Relaxed surfaces of Nb3Tc2 (I4/mmm)

Miller indices refer to the conventional cell with roughly a = 3.2 Å, c = 16.1 Å. A slab's termination, or an adsorbate's site, needn't be the most stable one. Unless it was free, the lattice is the bulk crystal's, which may come from another functional.

A (105) slab (18 Nb and 12 Tc atoms), relaxed in r2SCAN:
30
Lattice="3.1873 0 0 -1.5936 11.3568 0 0 0 26.2487" pbc="T T F"
Nb 0 2.239 7.409
Nb 1.594 4.68 7.502
Nb 1.594 9.14 7.482
Tc 1.594 0.056 7.617
Tc 0 6.913 7.655
Nb 0 0.035 9.676
Nb 1.594 2.431 9.748
Tc 0 4.613 9.704
Nb 1.594 6.893 9.705
Tc 0 9.165 9.721
Nb 1.594 9.133 11.941
Nb 1.594 0.171 12.047
Tc 0 2.399 12
Nb 1.594 4.649 11.989
Tc 0 6.904 11.982
Tc 0 4.661 14.249
Nb 1.594 6.889 14.202
Tc 0 0.156 14.267
Nb 1.594 2.411 14.26
Nb 0 9.284 14.308
Nb 1.594 0.167 16.543
Tc 0 2.447 16.545
Nb 1.594 4.629 16.5
Tc 1.594 9.252 16.528
Nb 0 7.025 16.573
Tc 0 0.147 18.593
Tc 1.594 7.004 18.632
Nb 1.594 2.38 18.747
Nb 0 4.821 18.84
Nb 0 9.277 18.767

A (110) slab (18 Nb and 12 Tc atoms), relaxed in r2SCAN:
30
Lattice="4.5075 0 0 -2.2537 8.0923 0 0 0 26.0486" pbc="T T F"
Nb 0 0 7.405
Nb 0 3.104 7.418
Nb 2.254 4.989 7.418
Tc 2.254 1.616 7.561
Tc 0 6.476 7.561
Nb 2.254 0 9.634
Tc 0 1.605 9.643
Nb 2.254 3.171 9.623
Nb 0 4.921 9.623
Tc 2.254 6.487 9.643
Nb 0 0 11.902
Tc 2.254 1.598 11.905
Nb 0 3.159 11.9
Nb 2.254 4.934 11.9
Tc 0 6.494 11.905
Nb 2.254 0 14.147
Tc 0 1.598 14.144
Nb 2.254 3.159 14.149
Nb 0 4.934 14.149
Tc 2.254 6.494 14.144
Nb 0 0 16.415
Tc 2.254 1.605 16.406
Nb 0 3.171 16.426
Nb 2.254 4.921 16.426
Tc 0 6.487 16.406
Tc 0 1.616 18.487
Tc 2.254 6.476 18.487
Nb 2.254 0 18.643
Nb 2.254 3.104 18.631
Nb 0 4.989 18.631

A (215) slab (24 Nb and 16 Tc atoms), relaxed in r2SCAN:
40
Lattice="7.1269 0 0 -3.5635 8.8422 0 0 0 23.9766" pbc="T T F"
Nb 3.506 6.015 7.516
Nb 4.214 0.528 7.609
Nb 1.381 3.902 7.565
Tc -0.703 2.302 7.705
Tc -1.46 7.62 7.656
Nb 1.391 1.094 8.696
Nb -1.443 4.585 8.706
Nb 0.687 6.475 8.667
Tc 3.512 2.859 8.771
Tc 2.796 8.17 8.756
Nb 5.729 1.745 10.04
Tc 0.733 3.495 10.036
Nb 2.862 5.201 10.017
Nb -2.125 7.09 10.01
Tc 0.021 8.822 10.029
Tc 0.72 0.549 11.324
Nb 2.847 2.302 11.308
Tc 4.998 4.057 11.316
Nb 0.001 5.759 11.341
Nb 2.136 7.669 11.299
Nb -0.714 8.253 12.636
Tc 4.98 1.113 12.66
Nb 0.004 2.868 12.669
Tc 2.131 4.621 12.653
Nb 4.279 6.343 12.678
Tc 2.118 1.675 13.941
Nb 4.249 3.425 13.937
Tc -0.734 5.19 13.947
Nb 1.413 6.922 13.967
Nb 3.552 8.811 13.959
Tc -0.661 2.311 15.206
Tc 3.618 5.842 15.22
Nb 4.294 0.585 15.271
Nb 1.459 4.076 15.28
Nb -1.399 7.537 15.31
Tc 3.553 2.868 16.272
Tc 0.747 6.392 16.321
Nb 1.47 1.268 16.412
Nb -1.363 4.642 16.368
Nb 2.908 7.997 16.46

A (1 1 10) slab (24 Nb and 16 Tc atoms), relaxed in r2SCAN:
40
Lattice="4.5075 0 0 0 13.8733 0 0 0 24.1134" pbc="T T F"
Nb 0 1.769 7.514
Nb 0 10.136 7.632
Nb 0 4.66 7.669
Tc 0 7.5 7.737
Tc 0 13.022 7.695
Nb 2.254 8.351 8.73
Nb 2.254 13.869 8.675
Nb 2.254 2.897 8.79
Tc 2.254 5.568 8.83
Tc 2.254 11.09 8.801
Nb 0 12.102 10.026
Nb 0 1.087 10.136
Tc 0 3.805 10.081
Nb 0 6.584 10.072
Tc 0 9.358 10.087
Nb 2.254 10.222 11.328
Tc 2.254 1.972 11.399
Nb 2.254 4.725 11.382
Tc 2.254 7.485 11.377
Nb 2.254 13.111 11.446
Tc 0 0.125 12.737
Nb 0 2.885 12.731
Tc 0 5.638 12.714
Nb 0 8.372 12.667
Nb 0 11.261 12.786
Nb 2.254 1.026 14.041
Tc 2.254 3.805 14.033
Nb 2.254 6.523 13.978
Tc 2.254 12.125 14.026
Nb 2.254 9.382 14.087
Tc 0 2.042 15.284
Nb 0 4.713 15.323
Tc 0 10.393 15.312
Nb 0 7.615 15.439
Nb 0 13.132 15.383
Tc 2.254 0.11 16.376
Nb 2.254 2.95 16.444
Tc 2.254 8.461 16.418
Nb 2.254 11.347 16.481
Nb 2.254 5.841 16.599

A (325) slab (39 Nb and 26 Tc atoms), relaxed in r2SCAN:
65
Lattice="8.4003 0 0 0.6047 11.4759 0 0 0 25.0556" pbc="T T F"
Nb 5.483 8.987 7.549
Nb 8.437 4.362 7.593
Nb 3.576 11.302 7.567
Tc 1.596 2.227 7.657
Tc 6.919 6.867 7.688
Nb 3.065 4.221 8.238
Nb 4.848 1.922 8.315
Nb 8.454 8.859 8.287
Tc 1.556 6.416 8.408
Tc 6.837 11.087 8.443
Nb 7.803 1.757 9.04
Nb 3.043 8.667 9.031
Tc 6.278 4.05 9.146
Nb 4.766 6.39 9.086
Tc 1.597 10.963 9.152
Nb 2.455 1.66 9.96
Tc 0.927 3.922 9.988
Nb 7.796 6.251 9.964
Tc 6.236 8.521 9.998
Nb 4.73 10.809 9.982
Tc 5.637 1.494 10.813
Nb 4.147 3.775 10.811
Nb 2.45 6.062 10.784
Tc 0.928 8.375 10.807
Nb 7.788 10.668 10.82
Tc 0.313 1.321 11.671
Nb 7.183 3.6 11.659
Tc 5.633 5.905 11.669
Nb 4.138 8.189 11.682
Nb 2.43 10.49 11.66
Nb 3.544 1.141 12.542
Nb 1.833 3.444 12.513
Tc 0.333 5.732 12.525
Nb 7.191 8.031 12.528
Tc 5.649 10.33 12.531
Nb 6.594 0.985 13.397
Tc 5.064 3.264 13.385
Nb 3.552 5.571 13.396
Nb 1.843 7.872 13.373
Tc 8.749 10.157 13.387
Nb 1.23 0.811 14.244
Tc 8.141 3.091 14.243
Nb 6.594 5.393 14.235
Tc 5.054 7.686 14.249
Nb 3.531 9.999 14.272
Tc 4.45 0.663 15.068
Nb 2.922 2.926 15.096
Nb 1.252 5.253 15.074
Tc 8.146 7.541 15.057
Nb 6.586 9.81 15.092
Tc 7.499 0.536 15.91
Tc 4.385 5.099 15.903
Nb 5.974 2.828 16.016
Nb 2.939 7.394 16.024
Nb 1.216 9.671 15.969
Tc 7.545 4.975 16.613
Tc 4.426 9.645 16.648
Nb 0.529 2.663 16.74
Nb 2.312 0.365 16.817
Nb 5.928 7.202 16.768
Tc 3.781 2.358 17.398
Tc 7.463 9.194 17.368
Nb 5.341 0.224 17.463
Nb 2.405 4.76 17.489
Nb 0.499 7.074 17.506

A (3 1 10) slab (36 Nb and 24 Tc atoms), relaxed in r2SCAN:
60
Lattice="9.5332 0 0 0 10.079 0 0 0 24.2765" pbc="T T F"
Nb 2.612 10.008 7.53
Nb 8.504 3.927 7.635
Nb 4.808 8.023 7.614
Tc 0.786 1.972 7.699
Tc 6.515 6.068 7.732
Nb 7.942 0.949 8.317
Nb 4.264 4.989 8.308
Nb 2.143 7.042 8.262
Tc 0.392 9.061 8.442
Tc 6.167 2.988 8.467
Nb 3.704 2.01 9.11
Nb 1.655 4.031 9.065
Nb 7.45 8.059 9.094
Tc 9.338 6.004 9.172
Tc 5.519 10.043 9.182
Nb 1.098 1.015 9.991
Tc 8.782 3.027 10.02
Nb 6.857 5.06 10.014
Tc 4.955 7.068 10.011
Nb 3.132 9.078 10.021
Nb 6.335 2.025 10.84
Tc 4.431 4.044 10.827
Nb 0.55 8.061 10.819
Tc 8.214 0.016 10.853
Nb 2.601 6.043 10.853
Tc 3.915 1.025 11.706
Nb 2.073 3.028 11.717
Nb 0.027 5.04 11.658
Tc 7.693 7.074 11.697
Nb 5.81 9.078 11.688
Nb 1.514 -0.001 12.618
Nb 9.002 2.012 12.56
Tc 7.16 4.015 12.571
Nb 5.265 6.04 12.588
Tc 3.381 8.044 12.58
Tc 6.643 0.995 13.45
Nb 4.74 3.015 13.436
Tc 2.86 5.024 13.424
Nb 8.474 9.076 13.423
Nb 0.991 7.057 13.457
Tc 2.293 2.013 14.256
Nb 0.443 4.025 14.286
Nb 7.943 6.04 14.255
Tc 6.119 8.051 14.266
Nb 4.218 10.059 14.263
Tc 5.555 5.076 15.095
Tc 1.736 9.115 15.104
Nb 9.42 1.008 15.212
Nb 7.371 3.029 15.167
Nb 3.624 7.059 15.183
Tc 4.907 2.051 15.809
Tc 1.149 6.058 15.834
Nb 6.81 0.051 15.968
Nb 3.132 4.091 15.96
Nb 8.932 8.076 16.015
Tc 4.559 9.051 16.545
Nb 2.57 1.113 16.642
Tc 0.755 3.067 16.578
Nb 8.463 5.11 16.746
Nb 6.267 7.095 16.662

A (116) slab (18 Nb and 12 Tc atoms), relaxed in r2SCAN:
30
Lattice="4.5075 0 0 0 10.5451 0 0 0 24.8363" pbc="T T F"
Tc 0 7.496 7.743
Nb 2.254 0.993 7.981
Nb 0 4.726 8.279
Nb 2.254 8.6 8.457
Tc 0 2.106 8.928
Tc 2.254 5.965 9.183
Nb 0 10.02 9.389
Nb 2.254 3.323 9.754
Nb 0 7.208 10.144
Tc 2.254 0.635 10.485
Tc 0 4.564 10.837
Nb 2.254 8.581 11.246
Nb 0 1.859 11.549
Nb 2.254 5.725 11.837
Tc 0 9.758 12.253
Tc 2.254 3.092 12.584
Nb 0 7.125 13
Nb 2.254 0.446 13.288
Nb 0 4.269 13.59
Tc 2.254 8.286 13.999
Tc 0 1.67 14.352
Nb 2.254 5.642 14.692
Nb 0 9.527 15.083
Nb 2.254 2.83 15.448
Tc 0 6.885 15.653
Tc 2.254 0.199 15.909
Nb 0 4.25 16.379
Nb 2.254 8.125 16.557
Nb 0 1.312 16.855
Tc 2.254 5.354 17.094

A (217) slab (27 Nb and 18 Tc atoms), relaxed in r2SCAN:
45
Lattice="7.1269 0 0 0.7127 9.5065 0 0 0 25.3727" pbc="T T F"
Nb 1.401 7.828 7.589
Tc 6.444 6.283 7.891
Nb 4.229 4.473 8.034
Nb 7.092 1.04 8.346
Tc 2.129 2.756 8.297
Nb 5.656 8.606 8.579
Tc 3.485 6.922 8.918
Nb 1.385 5.181 9.035
Tc 6.357 3.446 9.322
Nb 4.277 1.775 9.461
Nb 2.861 9.413 9.719
Tc 0.727 7.746 10.035
Nb 5.721 6 10.273
Tc 3.587 4.24 10.5
Nb 1.445 2.54 10.699
Nb 6.421 0.66 10.982
Tc 5.003 8.472 11.204
Nb 2.854 6.736 11.479
Tc 0.729 4.999 11.711
Nb 5.702 3.292 11.918
Nb 3.562 1.4 12.211
Tc 2.14 9.219 12.431
Nb 7.127 7.48 12.686
Tc 4.987 5.741 12.942
Nb 2.852 4.054 13.162
Nb 0.712 2.162 13.454
Tc 5.686 0.455 13.662
Nb 4.272 8.224 13.894
Tc 2.124 6.488 14.169
Nb 7.12 4.794 14.391
Nb 4.97 2.914 14.673
Tc 2.828 1.213 14.873
Nb 1.406 8.961 15.1
Tc 6.4 7.214 15.338
Nb 4.266 5.547 15.654
Nb 2.138 3.678 15.911
Tc 7.185 2.008 16.051
Nb 5.029 0.272 16.338
Tc 3.642 8.038 16.455
Nb 1.471 6.355 16.794
Nb 6.449 4.414 17.027
Tc 4.285 2.697 17.076
Nb 2.185 0.981 17.338
Tc 0.683 8.677 17.482
Nb 5.726 7.132 17.784

A (312) slab (66 Nb and 44 Tc atoms), relaxed in r2SCAN:
110
Lattice="10.079 0 0 4.0316 16.3097 0 0 0 25.7819" pbc="T T F"
Nb 0.027 0.026 7.626
Tc 7.203 6.578 7.848
Tc 9.16 14.74 7.826
Nb 4.036 13.299 7.923
Nb 2.03 5.146 7.957
Nb 7.078 3.079 8.14
Nb 9.101 11.314 8.172
Nb 6.986 0.056 8.449
Tc 1.98 1.682 8.419
Tc 4.143 9.889 8.411
Nb 9.059 8.183 8.49
Nb 9.012 5.118 8.743
Tc 3.919 6.561 8.737
Tc 5.898 14.83 8.662
Nb 11.024 13.334 8.75
Nb 3.993 3.349 8.973
Nb 5.989 11.496 8.97
Tc 9.002 1.804 9.215
Nb 4.005 0.258 9.332
Nb 6.03 8.406 9.324
Tc 10.941 10.022 9.264
Tc 11.057 6.76 9.621
Tc 13.097 14.984 9.587
Nb 6.046 5.246 9.729
Nb 8.064 13.422 9.74
Nb 3.015 11.658 9.94
Nb 1.01 3.523 9.965
Tc 6.038 1.952 10.184
Tc 8.042 10.096 10.176
Nb 3.009 8.534 10.312
Nb 1.037 0.397 10.431
Tc 8.071 6.932 10.619
Tc 10.082 15.088 10.615
Nb 3.039 5.384 10.797
Nb 5.045 13.536 10.78
Nb 8.064 3.643 10.989
Nb 10.083 11.802 10.993
Tc 3.042 2.105 11.211
Tc 5.043 10.254 11.207
Nb 8.063 0.506 11.412
Nb 10.088 8.665 11.395
Tc 5.044 7.075 11.582
Tc 7.076 15.222 11.595
Nb 10.079 5.517 11.779
Nb 12.1 13.674 11.789
Nb 5.048 3.754 12
Nb 7.065 11.911 11.997
Tc 10.083 2.224 12.206
Tc 12.12 10.376 12.186
Nb 5.042 0.619 12.41
Nb 7.044 8.774 12.37
Tc 2.027 7.194 12.598
Tc 4.033 15.343 12.606
Nb 7.049 5.643 12.78
Nb 9.066 13.799 12.792
Nb 2.022 3.882 13.001
Nb 4.037 12.036 12.99
Tc 7.044 2.332 13.184
Tc 9.07 10.492 13.176
Nb 2.027 0.751 13.412
Nb 4.03 8.906 13.372
Tc 9.067 7.301 13.576
Tc 11.062 15.459 13.596
Nb 4.023 5.771 13.782
Nb 6.037 13.924 13.785
Nb 9.072 4.008 14.003
Nb 11.082 12.161 13.992
Tc 4.027 2.45 14.199
Tc 6.027 10.613 14.187
Nb 9.062 0.86 14.387
Nb 11.087 9.019 14.37
Tc 6.029 7.42 14.571
Tc 8.059 15.581 14.575
Nb 11.086 5.883 14.792
Nb 13.099 14.033 14.789
Nb 6.032 4.141 14.985
Nb 8.058 12.299 15.002
Tc 1 2.593 15.163
Tc 3.02 10.746 15.167
Nb 8.034 9.128 15.351
Nb 6.062 0.991 15.469
Tc 3.033 7.573 15.598
Tc 5.061 15.739 15.605
Nb 8.061 6.002 15.817
Nb 10.088 14.177 15.842
Nb 5.039 12.413 16.042
Nb 3.025 4.279 16.053
Tc 8.093 2.765 16.161
Tc 10.084 10.851 16.195
Nb 3.041 1.119 16.458
Nb 5.066 9.268 16.45
Tc 12.24 15.813 16.518
Tc 10.148 7.721 16.567
Nb 5.078 6.177 16.809
Nb 7.114 14.339 16.812
Tc 5.152 2.964 17.045
Nb 10.138 4.407 17.039
Nb 12.157 12.501 17.032
Tc 7.205 11.004 17.12
Nb 10.091 1.342 17.291
Nb 12.164 9.469 17.333
Tc 7.091 7.843 17.363
Tc 8.96 15.946 17.371
Nb 1.993 6.446 17.642
Nb 4.002 14.521 17.61
Nb 7.041 4.379 17.825
Tc 1.868 2.947 17.934
Nb 9.067 12.536 17.859
Tc 3.943 11.095 17.956
Nb 9.044 9.499 18.156

A (316) slab (33 Nb and 22 Tc atoms), relaxed in r2SCAN:
55
Lattice="9.5332 0 0 4.2624 9.1333 0 0 0 24.9905" pbc="T T F"
Tc 2.856 5.444 7.647
Nb 7.509 6.528 7.792
Nb 11.675 7.794 7.921
Nb 2.09 0.051 8.062
Tc 6.575 1.382 8.417
Tc 1.409 2.615 8.537
Nb 5.822 3.865 8.596
Nb 10.094 5.262 8.712
Nb 4.841 6.608 8.841
Tc 9.233 7.838 9.134
Tc 9.345 0.025 9.302
Nb 4.205 1.367 9.456
Nb 8.501 2.695 9.604
Nb 3.222 4.053 9.809
Tc 7.642 5.325 10.029
Tc 11.948 6.682 10.253
Nb 6.843 7.939 10.43
Nb 6.86 0.168 10.599
Nb 1.626 1.487 10.773
Tc 6.03 2.769 10.982
Tc 10.361 4.075 11.18
Nb 5.253 5.331 11.369
Nb 9.532 6.675 11.551
Nb 4.283 8.01 11.711
Tc 4.447 0.157 11.917
Tc 8.759 1.484 12.106
Nb 3.672 2.747 12.323
Nb 7.935 4.083 12.495
Nb 2.664 5.419 12.667
Tc 7.111 6.682 12.885
Tc 11.422 8.008 13.073
Nb 2.054 0.155 13.28
Nb 6.338 1.49 13.439
Nb 10.617 2.834 13.621
Tc 5.509 4.09 13.81
Tc 9.84 5.397 14.008
Nb 4.71 6.678 14.218
Nb 9.009 7.998 14.392
Nb 9.027 0.226 14.56
Tc 3.922 1.484 14.737
Tc 8.227 2.84 14.962
Nb 3.114 4.112 15.182
Nb 7.369 5.47 15.386
Nb 11.665 6.799 15.535
Tc 6.525 8.141 15.689
Tc 6.637 0.327 15.856
Nb 1.495 1.558 16.149
Nb 5.776 2.903 16.278
Nb 10.047 4.3 16.395
Tc 4.927 5.55 16.454
Tc 9.295 6.783 16.574
Nb 4.246 8.115 16.929
Nb 4.195 0.372 17.07
Nb 8.361 1.637 17.199
Tc 3.48 2.721 17.344

A (318) slab (36 Nb and 24 Tc atoms), relaxed in r2SCAN with the first 23 atoms held:
60
Lattice="9.5332 0 0 -3.1968 9.5586 0 0 0 25.398" pbc="T T F"
Tc -0.349 9.448 10.791
Nb 0.46 1.217 10.999
Nb 7.417 2.481 11.107
Tc 5.03 3.808 11.315
Nb 2.607 5.123 11.504
Tc 0.184 6.438 11.693
Nb -2.204 7.765 11.901
Nb 4.753 9.029 12.009
Tc 5.562 0.798 12.217
Nb 3.14 2.113 12.406
Tc 0.717 3.428 12.595
Nb 7.862 4.755 12.803
Nb 5.286 6.019 12.911
Tc 2.898 7.346 13.119
Nb 0.476 8.661 13.308
Tc 1.25 0.418 13.497
Nb 8.395 1.745 13.705
Nb 5.819 3.009 13.813
Tc 3.431 4.336 14.021
Nb 1.008 5.651 14.21
Tc -1.414 6.966 14.399
Nb 5.731 8.293 14.607
Nb 3.155 9.557 14.716
Nb 1.582 3.728 7.602
Nb -1.074 4.871 7.66
Tc 6.092 6.269 7.965
Nb 3.724 7.53 8.066
Tc 1.262 8.872 8.34
Nb 2.19 0.647 8.357
Nb -0.485 1.93 8.447
Tc 6.766 3.294 8.74
Nb 4.286 4.56 8.769
Tc 1.823 5.837 9.019
Nb -0.581 7.237 9.154
Nb 6.393 8.509 9.283
Tc 7.237 0.232 9.535
Nb 4.782 1.59 9.633
Tc 2.328 2.886 9.878
Nb -0.072 4.228 10.11
Nb 6.886 5.506 10.23
Tc 4.477 6.825 10.416
Nb 2.055 8.148 10.595
Tc 3.996 1.33 14.907
Nb 1.565 2.64 15.109
Tc -0.886 3.952 15.244
Nb 6.247 5.291 15.512
Nb 3.645 6.553 15.67
Tc 1.287 7.923 15.78
Nb -1.172 9.184 16.062
Tc 9.102 0.977 16.165
Nb 6.758 2.284 16.441
Nb 4.163 3.572 16.55
Tc 1.699 4.851 16.556
Nb -0.587 6.22 16.89
Tc 6.445 7.541 16.887
Nb 4.159 8.913 17.184
Nb 4.639 0.52 17.314
Tc 2.462 1.84 17.334
Nb -0.148 3.252 17.668
Tc 7.294 4.482 17.749

A (323) slab (36 Nb and 24 Tc atoms), relaxed in r2SCAN with the first 23 atoms held:
60
Lattice="9.5332 0 0 -3.6724 9.885 0 0 0 25.0639" pbc="T T F"
Tc 0.774 6.221 10.695
Nb 0.518 8.942 10.879
Nb 3.745 1.89 11.028
Tc 3.488 4.612 11.212
Nb 3.197 7.354 11.39
Tc 6.578 0.211 11.567
Nb 6.321 2.932 11.752
Nb 5.876 5.765 11.9
Tc 5.62 8.486 12.084
Nb 9 1.344 12.262
Tc -0.824 4.086 12.44
Nb -1.081 6.807 12.624
Nb -1.526 9.64 12.772
Tc 1.89 2.476 12.957
Nb 1.598 5.218 13.134
Tc 1.307 7.96 13.312
Nb 4.723 0.797 13.496
Nb 4.278 3.63 13.645
Tc 4.021 6.351 13.829
Nb 3.73 9.093 14.007
Tc 7.11 1.95 14.184
Nb 6.854 4.672 14.369
Nb 6.409 7.505 14.517
Nb 7.488 3.342 7.59
Nb 6.932 6.167 7.727
Nb 0.595 1.721 8.015
Tc -2.707 8.987 7.972
Tc 0.199 4.464 8.273
Nb 0.03 7.11 8.308
Nb 3.205 0.126 8.436
Tc 2.904 2.782 8.743
Nb 2.698 5.576 8.782
Nb 5.8 1.127 9.121
Tc 2.331 8.301 9.099
Nb 5.338 3.976 9.221
Tc 5.11 6.668 9.498
Nb 4.765 9.45 9.563
Tc 8.149 2.316 9.816
Nb -1.634 5.077 10.031
Nb -2.04 7.925 10.173
Tc 1.342 0.737 10.383
Nb 1.067 3.486 10.532
Tc 0.309 0.332 14.658
Nb 0.006 3.053 14.872
Tc -0.288 5.823 15.012
Nb -0.546 8.554 15.265
Nb 2.695 1.509 15.435
Tc 2.437 4.3 15.534
Nb 2.151 7.022 15.821
Tc 1.86 9.821 15.806
Nb 5.289 2.557 16.116
Nb 4.737 5.413 16.224
Tc 4.616 8.13 16.29
Nb 7.915 0.951 16.602
Tc 7.661 3.762 16.619
Nb -2.135 6.408 16.947
Tc 0.692 1.949 17.038
Nb -2.631 9.308 17.038
Nb 0.531 4.887 17.321
Tc 0.109 7.326 17.451
